Relaxed point defects in BiScO3 (C2/c)

Each is one defect in a periodic cell, named by the atoms that it adds and removes. Nearby atoms may have rearranged, and its site needn't be the most stable one. Unless it was free, the lattice is the bulk crystal's, which may come from another functional.

One Bi vacancy (Bi15O48Sc16, net moment 1 μB), relaxed in r2SCAN:
79
Lattice="-9.8913 -5.8357 0.0183 19.7826 0 -0.0367 -3.1727 5.8357 9.5492" pbc="T T T"
Sc -2.46 -4.354 0.005
Sc 2.609 -1.356 0.048
Sc 7.473 -4.305 0.08
O -4.389 -3.976 0.766
O 5.445 -3.942 0.803
O 10.441 -1.083 0.789
O 0.678 -0.886 1.206
O 12.821 0.194 1.223
Bi 0.907 -4.763 1.287
O -2.022 -2.727 1.283
Bi -4.15 -1.881 1.283
Bi 5.793 -1.736 1.253
O 7.842 -2.739 1.377
O 3.534 -0.213 1.376
O 2.737 -2.873 1.529
O 13.012 -2.719 1.512
O 7.899 0.164 1.549
O 17.71 0.135 1.606
O 0.697 -0.069 2.265
Sc 4.106 -4.375 2.359
Sc 9.105 -1.491 2.386
Sc 4.135 1.383 2.374
Sc -0.977 -1.525 2.462
O 5.11 -2.602 3.142
O -4.51 -2.744 3.227
O 10.255 0.214 3.193
Bi -7.435 -1.921 3.461
Bi 2.542 -1.886 3.476
O 15.204 0.236 3.516
Bi -2.588 1.116 3.499
Bi 7.434 1.065 3.489
O -9.484 -2.719 3.608
O 0.363 -2.619 3.609
O 5.427 0.266 3.586
O 7.764 -1.073 3.996
O -2.137 -1.018 4.05
O 2.793 1.804 3.967
O 12.68 1.838 3.971
Sc -4.089 -1.472 4.799
Sc 5.825 -1.444 4.761
Sc 10.751 1.47 4.769
Sc 0.935 1.557 4.899
O 3.884 -1.853 5.535
O -1.019 1.04 5.465
O -6.017 -1.866 5.561
O 8.816 1.056 5.597
O 1.344 -0.268 5.904
Bi 14.151 1.855 6.047
O -3.59 2.668 5.973
Bi -0.697 -1.095 6.064
Bi 9.173 -1.048 6.079
O -8.576 -0.231 6.085
Bi 4.296 1.852 6.124
O 6.292 2.715 6.074
O -3.544 -0.203 6.374
O 6.287 -0.235 6.388
O 1.429 2.67 6.422
O 11.341 2.671 6.372
Sc 2.551 -1.465 7.131
Sc -2.362 1.462 7.155
Sc 2.572 4.373 7.156
Sc 7.49 1.463 7.258
O -1.143 -0.128 7.96
O -6.032 2.827 7.985
O 3.811 2.805 8.01
O -11.101 -0.165 8.062
O 3.738 -0.157 8.227
O -6.126 -0.147 8.24
O 8.737 2.804 8.157
Bi 10.714 1.861 8.271
O -1.156 2.738 8.266
Bi 5.783 4.788 8.265
Bi 15.604 4.853 8.265
Bi 0.821 1.818 8.38
O -3.703 1.084 8.745
O 6.099 1.097 8.729
O 11.118 3.998 8.708
O 1.255 3.956 8.772
Sc 9.156 4.358 9.524
